Relaxed point defects in Ge3Te2Li2O13 (P-3)

Each is one defect in a periodic cell, named by the atoms that it adds and removes. Nearby atoms may have rearranged, and its site needn't be the most stable one. Unless it was free, the lattice is the bulk crystal's, which may come from another functional.

Te in place of one O atom (Ge12Li8O51Te9, charge -3, atomic moments summing to 0.7 μB), loosely relaxed in r2SCAN:
80
Lattice="9.8531 0 0 4.9266 8.5331 0 0 0 10.9175" pbc="T T T"
Ge 4.944 0.005 0.007
Ge 12.275 4.268 0.038
O 9.117 1.383 1.019
O 14.022 7.233 0.982
O 11.407 8.491 1.044
O 4.189 1.395 1.069
O 6.538 2.935 1.077
O 11.493 2.885 1.083
O 8.956 4.21 1.078
O 11.513 5.576 1.092
O 6.665 5.657 1.114
O 9.031 7.197 1.118
O 6.571 8.522 1.091
O 4.016 4.202 1.176
Li 7.401 1.401 2.041
Te 9.847 2.799 2.003
Te 12.347 7.116 2.009
Li 2.467 1.405 2.08
Te 4.931 2.823 2.062
Li 4.915 5.705 2.076
Li 9.875 5.701 2.126
Te 7.385 7.139 2.061
O 5.728 1.498 3.234
O 8.301 2.801 3.169
O 10.561 4.161 3.196
O 8.237 0.192 3.342
O 10.678 1.55 3.256
O 3.402 2.667 3.292
O 5.699 4.159 3.288
O 8.16 5.8 3.299
O 5.854 7.15 3.259
O 8.104 8.481 3.28
O 10.637 7.065 3.468
O 3.362 5.438 3.624
Ge 7.424 4.24 3.723
Ge 4.89 0.004 3.814
Ge 2.369 4.017 3.839
Ge 9.858 0.068 4.009
O 7.594 3.964 5.42
O 4.756 0.339 5.518
O 11.769 3.764 5.503
Te 3.788 6.561 5.465
Ge 10.105 0.61 6.679
Ge 2.421 4.146 7.143
Ge 7.453 4.249 7.131
O 14.097 7.643 7.081
Ge 4.931 0.056 7.212
O 4.112 4.121 7.469
O 6.617 5.717 7.489
O 6.664 0.083 7.627
O 8.95 1.681 7.639
O 9.132 7.015 7.626
O 1.767 0.155 7.662
O 6.594 2.767 7.686
O 9.173 4.346 7.658
O 11.446 5.674 7.684
O 4.033 1.482 7.774
O 1.601 2.693 7.794
Li 7.385 7.099 8.709
Te 7.437 1.436 8.841
Te 2.485 1.41 8.947
Li 4.937 2.904 8.854
Li 9.853 2.851 8.937
Te 9.874 5.675 8.879
Te 4.921 5.772 8.894
Li 12.328 7.092 8.92
O 8.347 0.049 9.734
O 3.391 0.015 9.848
O 5.803 1.327 9.807
O 10.7 4.296 9.846
O 5.841 4.376 9.833
O 8.233 5.621 9.816
O 10.604 7.135 9.83
O 0.857 1.355 9.881
O 3.216 2.869 9.889
O 8.124 2.889 9.851
O 3.262 5.523 9.929
O 5.807 7.205 9.857
Ge 7.39 4.284 10.914
Ge 5.008 8.514 10.898

Te in place of one Li atom (Ge12Li7O52Te9, charge +5), loosely relaxed in r2SCAN:
80
Lattice="9.8531 0 0 4.9266 8.5331 0 0 0 10.9175" pbc="T T T"
Ge 4.926 -0.001 0.159
Ge 2.627 4.26 0.161
Ge 7.311 4.408 0.162
Ge 14.696 8.392 0.162
O 9.112 1.394 0.979
O 11.479 2.925 0.98
O 8.968 4.209 0.982
O 11.583 5.627 1.048
O 4.19 1.427 1.092
O 6.577 2.95 1.053
O 4.156 4.23 1.116
O 6.573 5.749 1.115
O 13.905 7.082 1.115
O 8.983 7.181 1.09
O 6.472 8.485 1.053
O 11.458 8.455 1.09
Te 9.854 2.842 1.998
Li 7.415 1.4 2.061
Li 2.469 1.452 2.062
Te 4.975 2.836 2.1
Li 9.824 5.676 2.057
Te 12.285 7.068 2.096
Te 7.371 7.157 2.099
Li 4.927 5.687 2.253
O 5.765 1.506 3.237
O 10.651 1.529 3.162
O 3.401 2.821 3.24
O 8.321 2.807 3.167
O 10.591 4.189 3.162
O 8.173 5.797 3.231
O 10.74 7.049 3.232
O 13.061 8.441 3.233
O 8.129 8.503 3.241
O 5.717 4.168 3.304
O 13.071 5.762 3.3
O 5.849 7.128 3.306
Ge 9.838 0.048 3.74
Ge 12.28 4.227 3.74
Ge 7.443 4.252 3.741
Ge 9.854 8.529 3.687
O 9.882 8.507 5.398
O 9.816 0.313 5.456
O 7.681 4.15 5.458
O 12.055 4.085 5.456
Ge 7.255 4.211 7.095
Ge 12.337 4.412 7.094
Ge 5.041 8.441 7.094
Ge 9.854 8.531 7.069
O 6.64 0.01 7.64
O 4.058 1.477 7.63
O 4.172 4.363 7.628
O 6.451 5.698 7.63
O 4.156 7.003 7.628
O 9.003 7.045 7.639
O 1.781 0.11 7.706
O 9.021 1.463 7.701
O 6.597 2.668 7.709
O 11.466 2.813 7.703
O 9.074 4.255 7.706
O 11.327 5.751 7.709
Te 9.852 2.839 8.796
Te 7.244 1.279 8.91
Te 2.661 1.363 8.906
Li 4.958 2.903 8.876
Te 4.927 5.689 8.896
Te 9.802 5.891 8.909
Li 7.323 7.107 8.876
Li 12.352 7.054 8.875
O 8.294 0.018 9.79
O 0.883 1.47 9.775
O 8.224 2.768 9.777
O 3.227 2.904 9.789
O 5.879 4.335 9.825
O 10.6 4.292 9.774
O 3.28 5.538 9.825
O 8.187 5.608 9.793
O 5.622 7.189 9.825
O 5.694 1.348 9.889
O 10.636 7.194 9.889
O 8.304 8.524 9.886

Te in place of one Li atom (Ge12Li7O52Te9, charge +3), loosely relaxed in r2SCAN:
80
Lattice="9.8531 0 0 4.9266 8.5331 0 0 0 10.9175" pbc="T T T"
Ge 2.559 4.282 0.1
Ge 7.327 4.337 0.1
Ge 4.893 8.44 0.098
Ge 9.854 8.531 0.111
O 9.126 1.4 1.003
O 11.466 2.935 1.005
O 8.967 4.191 1.004
O 4.179 1.403 1.099
O 6.548 2.94 1.079
O 4.096 4.22 1.098
O 6.609 5.699 1.094
O 11.591 5.656 1.076
O 13.927 7.138 1.096
O 9.01 7.18 1.096
O 6.492 8.464 1.076
O 11.445 8.478 1.1
Te 9.853 2.842 2.024
Li 2.458 1.432 2.054
Li 7.403 1.418 2.057
Te 4.939 2.841 2.078
Li 9.846 5.676 2.052
Te 7.384 7.12 2.073
Te 12.31 7.098 2.075
Li 4.927 5.686 2.161
O 5.737 1.523 3.243
O 10.651 1.525 3.188
O 3.381 2.824 3.245
O 8.317 2.809 3.193
O 10.594 4.191 3.19
O 8.18 5.778 3.235
O 10.771 7.065 3.24
O 8.126 8.47 3.237
O 13.076 8.456 3.241
O 5.68 4.183 3.271
O 13.104 5.785 3.266
O 5.853 7.089 3.27
Ge 0.01 0.015 3.729
Ge 7.403 4.249 3.729
Ge 12.296 4.263 3.729
Ge 9.852 8.529 3.678
O 9.942 0.159 5.446
O 7.484 4.127 5.446
O 12.133 4.279 5.445
O 9.84 8.511 5.391
Ge 7.286 4.264 7.13
Ge 12.366 4.362 7.128
Ge 4.985 8.441 7.128
Ge 9.853 8.532 7.07
O 4.083 1.465 7.642
O 9.006 7.071 7.649
O 11.544 8.531 7.639
O 1.754 0.095 7.693
O 8.877 1.334 7.658
O 6.599 2.701 7.691
O 1.793 2.754 7.656
O 4.207 4.349 7.653
O 9.039 4.445 7.655
O 6.445 5.735 7.654
O 11.358 5.739 7.694
O 4.129 6.979 7.653
Te 7.238 1.289 8.88
Te 2.653 1.357 8.882
Te 9.857 2.844 8.901
Li 4.951 2.901 8.883
Te 4.927 5.687 8.894
Te 9.817 5.883 8.883
Li 7.33 7.099 8.886
Li 12.356 7.062 8.882
O 8.274 0.041 9.825
O 3.216 2.876 9.827
O 5.854 4.332 9.825
O 3.292 5.561 9.827
O 8.218 5.609 9.827
O 5.636 7.166 9.827
O 0.95 1.29 9.856
O 5.684 1.336 9.87
O 8.033 2.797 9.856
O 10.729 4.44 9.854
O 10.634 7.209 9.871
O 8.317 8.521 9.872

Te in place of one Li atom (Ge12Li7O52Te9, charge +4, atomic moments summing to 0.9 μB), loosely relaxed in r2SCAN:
80
Lattice="9.8531 0 0 4.9266 8.5331 0 0 0 10.9175" pbc="T T T"
Ge 4.928 -0.001 0.136
Ge 2.595 4.271 0.128
Ge 7.319 4.373 0.128
Ge 4.867 8.415 0.127
O 9.118 1.398 0.986
O 11.473 2.929 0.988
O 8.968 4.2 0.988
O 4.186 1.415 1.097
O 6.56 2.945 1.062
O 4.124 4.226 1.109
O 11.59 5.644 1.058
O 6.591 5.721 1.105
O 13.917 7.112 1.105
O 8.999 7.18 1.093
O 6.483 8.472 1.059
O 11.451 8.469 1.097
Te 9.854 2.842 2.007
Li 9.837 5.675 2.05
Li 2.463 1.441 2.051
Li 7.409 1.411 2.056
Te 4.957 2.84 2.089
Te 7.377 7.136 2.083
Te 12.3 7.085 2.084
Li 4.927 5.687 2.206
O 5.75 1.515 3.242
O 10.653 1.527 3.164
O 3.392 2.823 3.246
O 8.318 2.807 3.17
O 10.592 4.192 3.165
O 8.177 5.789 3.236
O 10.757 7.057 3.234
O 13.069 8.448 3.24
O 8.126 8.488 3.23
O 5.702 4.175 3.289
O 13.085 5.772 3.283
O 5.851 7.112 3.286
Ge 9.851 0.036 3.734
Ge 7.428 4.25 3.734
Ge 12.284 4.244 3.735
Ge 9.852 8.529 3.68
O 9.887 0.268 5.45
O 9.826 8.493 5.392
O 7.613 4.117 5.451
O 12.059 4.173 5.451
Ge 7.277 4.233 7.111
Ge 12.344 4.384 7.112
Ge 5.016 8.45 7.11
Ge 9.852 8.53 7.067
O 6.63 0.006 7.631
O 4.071 1.471 7.634
O 4.184 4.357 7.635
O 6.451 5.711 7.637
O 4.147 6.997 7.636
O 9.005 7.055 7.645
O 1.77 0.103 7.702
O 8.956 1.406 7.704
O 6.597 2.684 7.7
O 1.696 2.786 7.704
O 9.057 4.34 7.706
O 11.342 5.747 7.704
Te 7.233 1.28 8.896
Te 2.663 1.358 8.897
Te 9.856 2.843 8.877
Li 4.954 2.901 8.875
Te 4.928 5.687 8.891
Te 9.811 5.893 8.901
Li 7.328 7.104 8.879
Li 12.354 7.058 8.875
O 8.277 0.027 9.809
O 0.919 1.364 9.823
O 8.114 2.788 9.821
O 3.229 2.886 9.812
O 5.867 4.334 9.822
O 10.678 4.377 9.823
O 3.288 5.55 9.823
O 8.204 5.615 9.815
O 5.629 7.176 9.823
O 5.685 1.341 9.877
O 10.639 7.207 9.879
O 8.314 8.519 9.879

Te in place of one Li atom (Ge12Li7O52Te9, charge +2, atomic moments summing to 0.9 μB), loosely relaxed in r2SCAN:
80
Lattice="9.8531 0 0 4.9266 8.5331 0 0 0 10.9175" pbc="T T T"
Ge 2.552 4.279 0.079
Ge 7.332 4.329 0.08
Ge 4.897 8.452 0.079
Ge 9.857 8.531 0.106
O 9.119 1.396 1.024
O 11.47 2.932 1.02
O 8.966 4.193 1.018
O 4.178 1.4 1.111
O 6.545 2.945 1.085
O 4.087 4.226 1.106
O 6.611 5.688 1.102
O 11.597 5.656 1.083
O 13.935 7.148 1.1
O 9.016 7.178 1.109
O 6.49 8.458 1.085
O 11.443 8.483 1.112
Te 9.853 2.84 2.03
Li 2.455 1.429 2.056
Li 7.401 1.423 2.062
Te 4.937 2.846 2.08
Li 9.849 5.673 2.054
Te 7.383 7.115 2.077
Te 12.315 7.098 2.076
Li 4.927 5.688 2.157
O 5.735 1.527 3.246
O 10.655 1.525 3.194
O 8.314 2.807 3.199
O 10.592 4.193 3.193
O 8.181 5.779 3.243
O 10.773 7.062 3.238
O 8.124 8.469 3.238
O 13.072 8.456 3.246
O 3.381 2.823 3.25
O 5.677 4.188 3.276
O 13.109 5.788 3.27
O 5.851 7.084 3.275
Ge 9.862 0.016 3.725
Ge 7.402 4.248 3.727
Ge 12.295 4.266 3.723
Ge 9.853 8.528 3.671
O 9.931 0.173 5.438
O 7.478 4.123 5.441
O 12.122 4.287 5.435
O 9.842 8.502 5.382
Ge 4.929 0 7.065
Ge 7.29 4.256 7.13
Ge 12.361 4.37 7.122
Ge 4.983 8.443 7.123
O 8.894 1.35 7.645
O 4.103 1.471 7.635
O 1.769 2.776 7.632
O 4.207 4.346 7.642
O 9.041 4.418 7.637
O 6.448 5.733 7.644
O 4.121 6.979 7.643
O 9 7.079 7.646
O 11.546 8.524 7.639
O 1.75 0.071 7.676
O 6.583 2.702 7.68
O 11.376 5.758 7.682
Te 2.651 1.347 8.884
Te 7.24 1.3 8.881
Te 9.864 2.84 8.898
Li 4.946 2.899 8.874
Te 4.927 5.686 8.882
Te 9.827 5.882 8.884
Li 7.332 7.097 8.879
Li 12.357 7.065 8.878
O 8.276 0.04 9.829
O 3.222 2.887 9.834
O 5.843 4.331 9.825
O 3.299 5.571 9.828
O 8.211 5.599 9.83
O 5.64 7.154 9.827
O 0.927 1.267 9.878
O 5.676 1.341 9.878
O 8.029 2.812 9.868
O 10.753 4.435 9.873
O 10.649 7.216 9.882
O 8.326 8.502 9.886

Te in place of one Ge atom (Ge11Li8O52Te9, charge +2), loosely relaxed in r2SCAN:
80
Lattice="9.8531 0 0 4.9266 8.5331 0 0 0 10.9175" pbc="T T T"
Te 0.001 0 -0.001
Ge 4.927 0 -0.001
Ge 7.39 4.267 -0.001
O 4.191 1.381 1.075
O 9.099 1.399 1.068
O 6.562 2.938 1.074
O 11.466 2.918 1.073
O 4.028 4.213 1.074
O 8.967 4.205 1.077
O 6.648 5.677 1.074
O 11.581 5.663 1.076
O 9.012 7.197 1.077
O 13.947 7.179 1.069
O 6.516 8.487 1.07
O 11.447 8.47 1.075
Te 4.926 2.845 2.026
Li 9.854 5.688 2.046
Li 2.48 1.439 2.074
Li 7.366 1.428 2.078
Te 9.872 2.894 2.08
Li 4.933 5.667 2.071
Te 7.424 7.069 2.08
Te 12.266 7.101 2.079
O 5.719 1.529 3.233
O 10.638 1.514 3.209
O 3.393 2.815 3.236
O 8.328 2.805 3.246
O 5.67 4.187 3.234
O 13.115 5.806 3.243
O 5.849 7.094 3.214
O 8.121 8.452 3.244
O 13.076 8.454 3.21
O 10.619 4.214 3.256
O 8.194 5.762 3.255
O 10.749 7.089 3.256
Ge 4.914 0.023 3.746
Ge 7.377 4.243 3.746
Ge 2.491 4.266 3.746
Ge 4.928 8.531 3.747
O 9.852 0 5.457
O 2.464 4.267 5.457
O 7.391 4.266 5.457
O 9.854 8.531 5.457
Ge 0 0.001 7.168
Ge 7.405 4.291 7.168
Ge 12.289 4.268 7.168
Ge 9.868 8.51 7.168
O 1.706 0.08 7.703
O 6.66 0.081 7.67
O 4.033 1.445 7.658
O 8.931 1.438 7.702
O 1.666 2.727 7.672
O 6.586 2.772 7.66
O 4.161 4.319 7.659
O 9.111 4.346 7.68
O 6.454 5.728 7.67
O 11.387 5.719 7.679
O 4.143 7.018 7.705
O 9.061 7.005 7.682
Te 2.517 1.433 8.835
Te 7.355 1.464 8.834
Li 9.847 2.867 8.842
Te 4.909 5.64 8.835
Li 7.413 7.106 8.841
Li 12.301 7.096 8.842
Li 4.926 2.845 8.868
Te 9.854 5.689 8.889
O 8.266 0.046 9.844
O 3.335 0.063 9.84
O 5.769 1.336 9.839
O 0.834 1.352 9.844
O 3.2 2.87 9.839
O 8.132 2.856 9.841
O 5.813 4.328 9.837
O 10.752 4.32 9.84
O 3.315 5.615 9.841
O 8.219 5.595 9.841
O 5.683 7.135 9.845
O 10.59 7.153 9.841
Ge 2.464 4.267 10.916

Te in place of one Ge atom (Ge11Li8O52Te9, charge +1, atomic moments summing to 0.9 μB), loosely relaxed in r2SCAN:
80
Lattice="9.8531 0 0 4.9266 8.5331 0 0 0 10.9175" pbc="T T T"
O 4.189 1.382 1.083
O 9.07 1.455 1.105
O 6.561 2.936 1.082
O 11.467 2.928 1.085
O 4.029 4.214 1.084
O 8.961 4.225 1.084
O 11.566 5.647 1.082
O 6.656 5.67 1.086
O 13.914 7.131 1.108
O 9.033 7.193 1.084
O 6.576 8.483 1.109
O 11.437 8.467 1.085
Te 4.927 2.844 2.028
Li 2.48 1.439 2.1
Li 7.367 1.427 2.101
Te 9.859 2.895 2.082
Li 4.935 5.666 2.098
Li 9.854 5.688 2.055
Te 7.433 7.079 2.083
Te 12.269 7.089 2.081
O 5.724 1.534 3.243
O 10.639 1.522 3.228
O 3.396 2.807 3.246
O 5.663 4.188 3.245
O 5.854 7.089 3.233
O 13.068 8.451 3.23
O 8.319 2.821 3.268
O 10.611 4.212 3.267
O 8.198 5.769 3.267
O 13.103 5.791 3.265
O 10.753 7.081 3.267
O 8.139 8.45 3.267
Ge 4.926 0.022 3.747
Ge 2.484 4.255 3.747
Ge 7.372 4.253 3.747
Ge 4.927 8.531 3.743
O 9.851 0 5.457
O 2.464 4.269 5.457
O 7.391 4.266 5.458
O 9.854 8.53 5.457
Ge 0.001 0.002 7.17
Ge 7.409 4.28 7.168
Ge 12.297 4.279 7.167
Ge 9.854 8.511 7.168
O 6.642 0.083 7.648
O 4.028 1.452 7.646
O 1.678 2.742 7.649
O 6.583 2.764 7.647
O 4.17 4.321 7.647
O 6.462 5.713 7.647
O 1.713 0.082 7.683
O 8.927 1.444 7.682
O 9.118 4.346 7.671
O 11.384 5.726 7.67
O 4.142 7.012 7.686
O 9.056 6.999 7.673
Te 2.513 1.444 8.832
Te 7.348 1.454 8.832
Li 9.846 2.867 8.816
Te 4.922 5.638 8.833
Li 7.413 7.106 8.816
Li 12.302 7.094 8.816
Li 4.927 2.845 8.859
Te 9.853 5.689 8.887
O 3.344 0.067 9.829
O 8.206 0.05 9.806
O 5.747 1.341 9.831
O 0.868 1.402 9.806
O 3.215 2.886 9.833
O 8.124 2.863 9.829
O 5.82 4.308 9.831
O 10.752 4.319 9.831
O 3.314 5.605 9.83
O 8.219 5.596 9.833
O 5.711 7.079 9.809
O 10.592 7.152 9.832
Te 0.001 0 10.916
Ge 4.927 0 10.916
Ge 2.464 4.266 10.916
Ge 7.39 4.266 10.916

Ge in place of one O atom (Ge13Li8O51Te8, charge +2), loosely relaxed in r2SCAN:
80
Lattice="9.8531 0 0 4.9266 8.5331 0 0 0 10.9175" pbc="T T T"
Ge 2.532 4.147 0.004
Ge 14.738 8.53 0.036
Ge 9.53 5.286 0.457
O 4.199 1.335 1.002
O 4.086 4.192 1.025
O 6.591 5.652 1.011
O 9.031 7.071 0.993
O 13.834 7.108 1.045
O 9.15 1.306 1.127
O 1.704 2.929 1.09
O 6.623 2.916 1.103
O 11.382 5.575 1.058
O 6.53 8.404 1.066
O 11.357 8.393 1.059
Li 2.444 1.367 1.979
Te 4.926 2.795 1.977
Li 4.875 5.669 2.041
Li 7.447 1.376 2.062
Te 7.35 7.033 2.051
Te 12.24 7.058 2.057
Te 9.865 2.839 2.169
O 5.774 1.5 3.118
O 8.153 5.596 3.118
O 13.062 5.703 3.15
O 3.412 2.687 3.163
O 5.572 4.159 3.201
O 5.831 7.019 3.236
O 8.169 8.351 3.192
O 13.019 8.38 3.241
O 10.658 1.447 3.288
O 10.741 7.078 3.342
O 8.199 2.72 3.53
Ge 4.936 0.062 3.693
O 10.73 4.081 3.674
Ge 14.741 8.473 3.734
Ge 2.607 4.143 3.816
Ge 7.248 4.146 3.803
Li 9.799 5.613 4.164
O 4.911 0.363 5.38
O 7.194 4.706 5.447
O 4.846 8.321 5.447
O 3.107 4.164 5.471
Ge 4.943 0.161 7.08
Ge 2.603 4.183 7.112
Ge 7.284 4.316 7.123
Ge 14.758 8.502 7.149
O 9.125 7.084 7.369
O 9.055 4.373 7.493
O 11.453 5.644 7.472
O 1.698 0.074 7.639
O 6.633 0.099 7.644
O 8.951 1.454 7.632
O 6.606 2.745 7.609
O 3.96 1.521 7.658
O 1.648 2.793 7.688
O 4.092 7.007 7.719
O 4.252 4.336 7.751
O 6.471 5.753 7.803
Te 9.868 5.77 8.532
Te 7.423 1.438 8.832
Li 4.918 2.838 8.831
Li 9.845 2.871 8.841
Te 2.423 1.404 8.858
Te 4.881 5.715 8.925
Li 7.333 7.142 8.888
Li 12.326 7.141 8.907
O 8.377 5.71 9.726
O 10.571 7.102 9.733
O 3.382 0.032 9.755
O 8.256 0.077 9.825
O 0.825 1.338 9.84
O 5.797 1.378 9.803
O 3.196 2.849 9.789
O 8.128 2.933 9.797
O 5.76 4.297 9.83
O 3.214 5.553 9.841
O 10.578 4.48 9.882
O 5.628 7.152 9.879
Ge 4.96 0.038 10.794
Ge 7.233 4.215 10.87

Ge in place of one O atom (Ge13Li8O51Te8, charge +4), loosely relaxed in r2SCAN:
80
Lattice="9.8531 0 0 4.9266 8.5331 0 0 0 10.9175" pbc="T T T"
Ge 9.812 5.469 0.529
O 9.148 1.44 1.005
O 1.76 2.952 1.043
O 6.539 8.377 1.021
O 4.19 1.378 1.087
O 6.527 2.893 1.054
O 4.118 4.201 1.076
O 6.723 5.522 1.121
O 11.59 5.624 1.062
O 9.064 7.097 1.099
O 13.895 7.188 1.064
O 11.389 8.451 1.071
Te 9.909 2.952 1.94
Li 2.44 1.38 2.004
Li 7.458 1.432 1.99
Te 4.923 2.813 2.085
Li 4.902 5.696 2.07
Te 7.357 7.064 2.084
Te 12.312 7.148 2.096
O 10.657 1.584 3.112
O 8.3 2.887 3.078
O 8.19 5.752 3.24
O 13.11 5.771 3.19
O 8.162 8.44 3.164
O 13.072 8.492 3.25
O 5.748 1.525 3.285
O 3.409 2.781 3.284
O 5.64 4.169 3.29
O 10.634 4.202 3.278
O 5.829 7.093 3.252
O 10.788 7.087 3.284
Ge 4.926 0.018 3.731
Ge 9.879 0.085 3.695
Ge 2.498 4.238 3.724
Ge 7.352 4.234 3.721
Li 9.863 5.671 4.477
O 0.146 0.228 5.404
O 7.693 4.382 5.415
O 12.044 4.444 5.417
O 9.773 8.159 5.422
Ge 4.886 0.005 7.107
Ge 9.855 0.031 7.099
Ge 2.471 4.204 7.095
Ge 7.324 4.199 7.09
O 4.184 4.366 7.526
O 3.944 1.43 7.579
O 6.574 2.671 7.581
O 11.402 5.669 7.645
O 4.108 7.036 7.567
O 1.694 0.028 7.691
O 6.571 0.004 7.695
O 8.912 1.449 7.663
O 1.634 2.758 7.709
O 9.045 4.267 7.664
O 6.509 5.666 7.704
O 8.998 7.004 7.659
Li 4.892 2.812 8.658
Te 9.829 5.651 8.671
Te 2.445 1.377 8.85
Te 7.38 1.38 8.836
Te 4.859 5.724 8.756
Li 9.821 2.792 8.91
Li 7.344 7.109 8.913
Li 12.268 7.091 8.917
O 3.26 2.828 9.746
O 5.63 4.275 9.709
O 3.39 0.031 9.82
O 8.25 0.031 9.821
O 5.746 1.343 9.782
O 8.032 2.904 9.82
O 3.253 5.548 9.767
O 5.623 7.069 9.835
O 0.851 1.321 9.852
O 10.632 4.4 9.977
O 10.461 6.928 9.981
O 8.358 5.472 10.06
Ge 7.04 4.177 10.766
Ge 4.94 0.101 10.878
Ge 2.658 4.152 10.864
Ge 14.762 8.518 10.899

Ge in place of one O atom (Ge13Li8O51Te8, charge +6), loosely relaxed in r2SCAN:
80
Lattice="9.8531 0 0 4.9266 8.5331 0 0 0 10.9175" pbc="T T T"
Ge 9.963 5.868 0.217
O 6.46 2.898 0.975
O 11.369 8.434 1.036
O 4.131 1.435 1.077
O 9.196 1.371 1.101
O 11.477 2.915 1.056
O 4.02 4.226 1.107
O 11.505 5.62 1.124
O 9.097 7.18 1.104
O 13.855 7.172 1.074
O 6.54 8.358 1.067
O 6.89 5.452 1.159
Li 7.41 1.46 1.862
Li 2.527 1.306 2.035
Li 4.882 5.7 2.019
Te 4.916 2.85 2.06
Te 7.404 7.049 2.107
Te 12.286 7.174 2.132
Te 10.032 2.623 2.212
O 8.288 3.031 2.796
O 5.792 1.538 3.151
O 13.084 5.785 3.213
O 5.842 6.953 3.21
O 8.178 8.431 3.184
O 3.404 2.765 3.273
O 10.638 4.108 3.255
O 5.632 4.195 3.252
O 8.225 5.793 3.332
O 13.089 8.503 3.269
O 0.852 1.387 3.431
O 10.789 7.124 3.363
Ge 4.946 0.088 3.736
Ge 2.538 4.232 3.741
Ge 7.338 4.283 3.684
Ge 4.93 8.365 3.822
Li 9.937 5.583 4.427
O 4.903 0.255 5.427
O 7.683 4.048 5.354
O 11.958 4.38 5.408
O 5.053 8.168 5.499
Ge 7.256 4.186 7.023
Ge 4.909 0.122 7.12
Ge 2.482 4.166 7.08
Ge 14.766 8.531 7.165
O 4.179 4.354 7.53
O 9.024 7.048 7.473
O 8.924 1.458 7.636
O 6.556 2.681 7.63
O 9.002 4.263 7.575
O 11.426 5.659 7.593
O 1.689 0.04 7.704
O 6.578 0.022 7.735
O 3.919 1.492 7.652
O 6.484 5.659 7.671
O 13.902 7.05 7.698
O 11.454 2.783 7.764
Te 9.8 5.676 8.486
Li 4.878 2.826 8.7
Te 7.406 1.404 8.832
Te 4.839 5.706 8.773
Te 2.419 1.382 8.87
Li 7.33 7.119 8.884
Li 12.293 7.116 8.906
Li 9.831 2.818 8.967
O 5.622 4.286 9.733
O 3.398 0.035 9.818
O 5.769 1.416 9.782
O 3.212 2.822 9.814
O 8.085 2.926 9.844
O 3.225 5.548 9.781
O 10.483 7.025 9.814
O 8.254 0.075 9.864
O 0.83 1.296 9.88
O 5.644 7.024 9.875
O 10.605 4.47 10.008
O 8.404 5.55 9.997
Ge 7.066 4.179 10.736
Ge 4.919 0.26 10.863
Ge 2.605 4.171 10.855
Ge 4.927 8.458 10.894

Ge in place of one O atom (Ge13Li8O51Te8, charge -2), loosely relaxed in r2SCAN:
80
Lattice="9.8531 0 0 4.9266 8.5331 0 0 0 10.9175" pbc="T T T"
Ge 7.434 4.31 0.002
Ge 4.958 8.469 0.011
Ge 12.271 4.257 0.052
O 4.162 7.099 0.934
O 9.211 1.289 0.994
O 4.049 4.2 1.048
O 8.983 4.296 0.951
O 6.603 5.68 1.011
O 11.345 8.414 0.951
O 6.564 8.47 1.045
O 4.227 1.401 1.094
O 6.623 2.933 1.11
O 11.426 2.948 1.096
O 11.585 5.644 1.09
O 9.004 7.191 1.082
Li 7.44 1.296 1.52
Li 2.465 1.444 2.022
Te 4.958 2.873 2.026
Te 7.369 7.078 2.026
Te 12.378 7.09 2.049
Te 9.778 2.861 2.1
Li 4.911 5.681 2.093
Li 9.869 5.688 2.133
O 3.457 2.731 3.213
O 5.648 4.188 3.237
O 8.098 5.744 3.2
O 5.78 7.142 3.204
O 5.796 1.425 3.264
O 10.694 4.257 3.341
O 3.368 5.651 3.347
O 8.071 8.435 3.257
O 1.097 1.568 3.404
O 8.37 0.71 3.508
O 10.633 7.003 3.455
Ge 7.414 4.139 3.839
Ge 2.534 4.189 3.791
Ge 9.758 8.442 3.767
Ge 0.211 0.152 3.856
Ge 7.301 1.629 4.672
O 4.817 0.346 5.467
O 2.657 3.908 5.51
O 7.148 4.787 5.495
O 4.92 8.294 5.536
Ge 4.885 0.039 7.17
Ge 2.498 4.23 7.185
Ge 7.34 4.358 7.152
Ge 4.95 8.48 7.252
O 1.758 0.093 7.648
O 6.616 0.104 7.611
O 8.933 1.431 7.618
O 6.623 2.777 7.607
O 9.08 4.344 7.61
O 11.39 5.686 7.582
O 9.066 7.004 7.569
O 3.989 1.491 7.711
O 1.654 2.747 7.723
O 4.202 4.332 7.721
O 4.103 6.978 7.723
O 6.428 5.761 7.761
Te 7.386 1.432 8.848
Te 9.852 5.675 8.82
Li 7.395 7.119 8.828
Te 2.458 1.435 8.906
Li 9.847 2.833 8.883
Li 4.92 2.854 8.893
Te 4.909 5.681 8.948
Li 12.303 7.115 8.864
O 8.217 5.626 9.747
O 10.567 7.139 9.743
O 3.367 0.046 9.815
O 8.266 0.058 9.764
O 0.83 1.304 9.801
O 5.754 1.359 9.782
O 8.123 2.88 9.802
O 10.743 4.328 9.785
O 3.252 5.574 9.827
O 5.697 7.174 9.774
O 3.188 2.869 9.879
O 5.83 4.302 9.857
Ge 9.833 8.513 10.908
